Relaxed structures: R-3m RbNdSe2(0001) on P-3m1 ZrS2(0001)

6 cells of RbNdSe2(0001) on 8 of ZrS2(0001), with [1-100] along [11-20]; the film is strained by −2.2% and −2.2% in the plane and +1.9% along its normal. The learned potential PET-MAD placed the film on the substrate, for up to three pairs of terminations. DFT then relaxed up to 6 Å on each side of the interface, with the rest of the substrate held and the rest of the film rigid, and the same atoms of each slab alone.

The interface (18 Nd, 18 Rb, 64 S, 36 Se and 32 Zr atoms), relaxed in r2SCAN+rVV10:
168
Lattice="7.3558 0 0 0 12.7406 0 0 0 60.48" pbc="T T F"
S 1.838 1.054 6.741
S 5.516 1.054 6.741
S 3.677 4.239 6.741
S 7.355 4.239 6.741
S 1.838 7.425 6.741
S 5.516 7.425 6.741
S 3.677 10.61 6.741
S 7.355 10.61 6.741
Zr 1.835 3.173 8.18
Zr 5.513 3.173 8.18
Zr 3.674 6.358 8.18
Zr 7.352 6.358 8.18
Zr 1.835 9.543 8.18
Zr 5.513 9.543 8.18
Zr 3.674 12.728 8.18
Zr 7.352 12.728 8.18
S 0 2.119 9.613
S 3.678 2.119 9.613
S 1.839 5.305 9.613
S 5.517 5.305 9.613
S 0 8.49 9.613
S 3.678 8.49 9.613
S 1.839 11.675 9.613
S 5.517 11.675 9.613
S 1.839 1.062 12.535
S 5.517 1.062 12.535
S 0 4.247 12.535
S 3.678 4.247 12.535
S 1.839 7.432 12.535
S 5.517 7.432 12.535
S 0 10.617 12.535
S 3.678 10.617 12.535
Zr 0 0 13.976
Zr 3.678 0 13.976
Zr 1.839 3.185 13.976
Zr 5.517 3.185 13.976
Zr 0 6.37 13.976
Zr 3.678 6.37 13.976
Zr 1.839 9.555 13.976
Zr 5.517 9.555 13.976
S 0 2.123 15.417
S 3.678 2.123 15.417
S 1.839 5.309 15.417
S 5.517 5.309 15.417
S 0 8.494 15.417
S 3.678 8.494 15.417
S 1.839 11.679 15.417
S 5.517 11.679 15.417
S 1.839 1.062 18.392
S 5.517 1.062 18.392
S 0 4.247 18.392
S 3.678 4.247 18.392
S 1.839 7.432 18.392
S 5.517 7.432 18.392
S 0 10.617 18.392
S 3.678 10.617 18.392
Zr 0 0 19.832
Zr 3.678 0 19.832
Zr 1.839 3.185 19.832
Zr 5.517 3.185 19.832
Zr 0 6.37 19.832
Zr 3.678 6.37 19.832
Zr 1.839 9.555 19.832
Zr 5.517 9.555 19.832
S 0 2.123 21.273
S 3.678 2.123 21.273
S 1.839 5.309 21.273
S 5.517 5.309 21.273
S 0 8.494 21.273
S 3.678 8.494 21.273
S 1.839 11.679 21.273
S 5.517 11.679 21.273
S 1.833 1.081 24.228
S 5.523 1.091 24.237
S 7.347 4.242 24.244
S 1.845 7.422 24.208
S 5.517 7.424 24.21
S 0.004 10.649 24.201
S 3.687 10.635 24.183
S 3.686 4.239 24.255
Zr 3.68 0.012 25.625
Zr 0.002 6.385 25.648
Zr 1.848 9.575 25.607
Zr 5.523 9.575 25.611
Zr 7.354 0.026 25.677
Zr 1.829 3.198 25.678
Zr 5.526 3.199 25.709
Zr 3.681 6.384 25.656
S 1.832 5.343 27.128
S 0.023 8.53 27.073
S 3.684 8.531 27.1
S 1.843 11.68 27.097
S 5.506 11.68 27.119
S 0.007 2.136 27.156
S 3.671 2.116 27.156
S 5.518 5.351 27.158
Rb 3.385 4.204 29.922
Rb 5.789 8.286 29.894
Rb 3.411 12.499 29.938
Se 4.583 1.97 32.164
Se 0.909 4.097 32.177
Se 4.598 6.242 32.23
Se 0.876 8.331 32.215
Se 4.606 10.416 32.217
Se 0.913 12.574 32.174
Nd 2.125 1.964 33.792
Nd 5.827 4.082 33.788
Nd 2.119 6.213 33.799
Nd 2.123 10.453 33.79
Nd 5.828 12.585 33.779
Nd 5.824 8.334 33.919
Se 7.034 1.961 35.48
Se 3.368 4.083 35.481
Se 7.044 6.182 35.517
Se 3.338 8.335 35.514
Se 7.047 10.487 35.511
Se 3.37 12.583 35.476
Rb 4.587 1.963 37.854
Rb 0.909 4.087 37.854
Rb 4.587 6.21 37.854
Rb 0.909 8.334 37.854
Rb 4.587 10.457 37.854
Rb 0.909 12.58 37.854
Se 2.134 1.965 40.233
Se 5.812 4.088 40.233
Se 2.134 6.212 40.233
Se 5.812 8.335 40.233
Se 2.134 10.458 40.233
Se 5.812 12.582 40.233
Nd 7.039 1.964 41.894
Nd 3.361 4.087 41.894
Nd 7.039 6.211 41.894
Nd 3.361 8.334 41.894
Nd 7.039 10.457 41.894
Nd 3.361 12.581 41.894
Se 4.588 1.963 43.553
Se 0.91 4.087 43.553
Se 4.588 6.21 43.553
Se 0.91 8.334 43.553
Se 4.588 10.457 43.553
Se 0.91 12.58 43.553
Rb 2.135 1.963 45.931
Rb 5.813 4.087 45.931
Rb 2.135 6.21 45.931
Rb 5.813 8.334 45.931
Rb 2.135 10.457 45.931
Rb 5.813 12.58 45.931
Se 7.038 1.965 48.31
Se 3.36 4.088 48.31
Se 7.038 6.212 48.31
Se 3.36 8.335 48.31
Se 7.038 10.458 48.31
Se 3.36 12.582 48.31
Nd 4.602 1.963 50.008
Nd 0.891 4.086 50.019
Nd 4.602 6.21 50.008
Nd 0.891 8.333 50.019
Nd 4.602 10.457 50.008
Nd 0.891 12.579 50.019
Se 2.128 1.963 51.715
Se 5.825 4.087 51.698
Se 2.128 6.21 51.715
Se 5.825 8.334 51.698
Se 2.128 10.456 51.715
Se 5.825 12.581 51.698
Rb 3.376 4.082 53.786
Rb 3.376 8.328 53.786
Rb 3.376 12.575 53.786

The strained slab of R-3m RbNdSe2(0001) alone (18 Nd, 18 Rb and 36 Se atoms), relaxed in r2SCAN+rVV10:
72
Lattice="7.3558 0 0 0 12.7406 0 0 0 38.4" pbc="T T F"
Rb 5.963 8.335 7.386
Rb 3.317 4.202 7.467
Rb 3.314 12.466 7.467
Se 4.575 1.964 9.454
Se 0.886 4.098 9.499
Se 4.611 6.262 9.517
Se 0.912 8.334 9.546
Se 4.61 10.406 9.517
Se 0.886 12.571 9.499
Nd 2.109 1.964 11.144
Nd 5.822 4.085 11.13
Nd 2.124 6.214 11.146
Nd 2.124 10.455 11.146
Nd 5.822 12.583 11.131
Nd 5.835 8.334 11.275
Se 7.023 1.964 12.794
Se 3.37 4.083 12.792
Se 7.045 6.18 12.833
Se 3.349 8.334 12.833
Se 7.045 10.488 12.833
Se 3.37 12.586 12.793
Rb 4.588 1.963 15.188
Rb 0.91 4.087 15.188
Rb 4.588 6.21 15.188
Rb 0.91 8.334 15.188
Rb 4.588 10.457 15.188
Rb 0.91 12.58 15.188
Se 2.135 1.965 17.567
Se 5.813 4.088 17.567
Se 2.135 6.212 17.567
Se 5.813 8.335 17.567
Se 2.135 10.458 17.567
Se 5.813 12.582 17.567
Nd 7.04 1.964 19.227
Nd 3.362 4.087 19.227
Nd 7.04 6.211 19.227
Nd 3.362 8.334 19.227
Nd 7.04 10.457 19.227
Nd 3.362 12.581 19.227
Se 4.589 1.963 20.887
Se 0.911 4.087 20.887
Se 4.589 6.21 20.887
Se 0.911 8.334 20.887
Se 4.589 10.457 20.887
Se 0.911 12.58 20.887
Rb 2.136 1.963 23.265
Rb 5.814 4.087 23.265
Rb 2.136 6.21 23.265
Rb 5.814 8.334 23.265
Rb 2.136 10.457 23.265
Rb 5.814 12.58 23.265
Se 7.039 1.965 25.644
Se 3.361 4.088 25.644
Se 7.039 6.212 25.644
Se 3.361 8.335 25.644
Se 7.039 10.458 25.644
Se 3.361 12.582 25.644
Nd 4.603 1.963 27.342
Nd 4.603 6.21 27.342
Nd 4.603 10.457 27.342
Nd 0.892 4.086 27.353
Nd 0.892 8.333 27.353
Nd 0.892 12.579 27.353
Se 2.129 1.963 29.048
Se 5.826 4.087 29.032
Se 2.129 6.21 29.048
Se 5.826 8.334 29.032
Se 2.129 10.456 29.048
Se 5.826 12.581 29.032
Rb 3.377 4.082 31.12
Rb 3.377 8.328 31.12
Rb 3.377 12.575 31.12
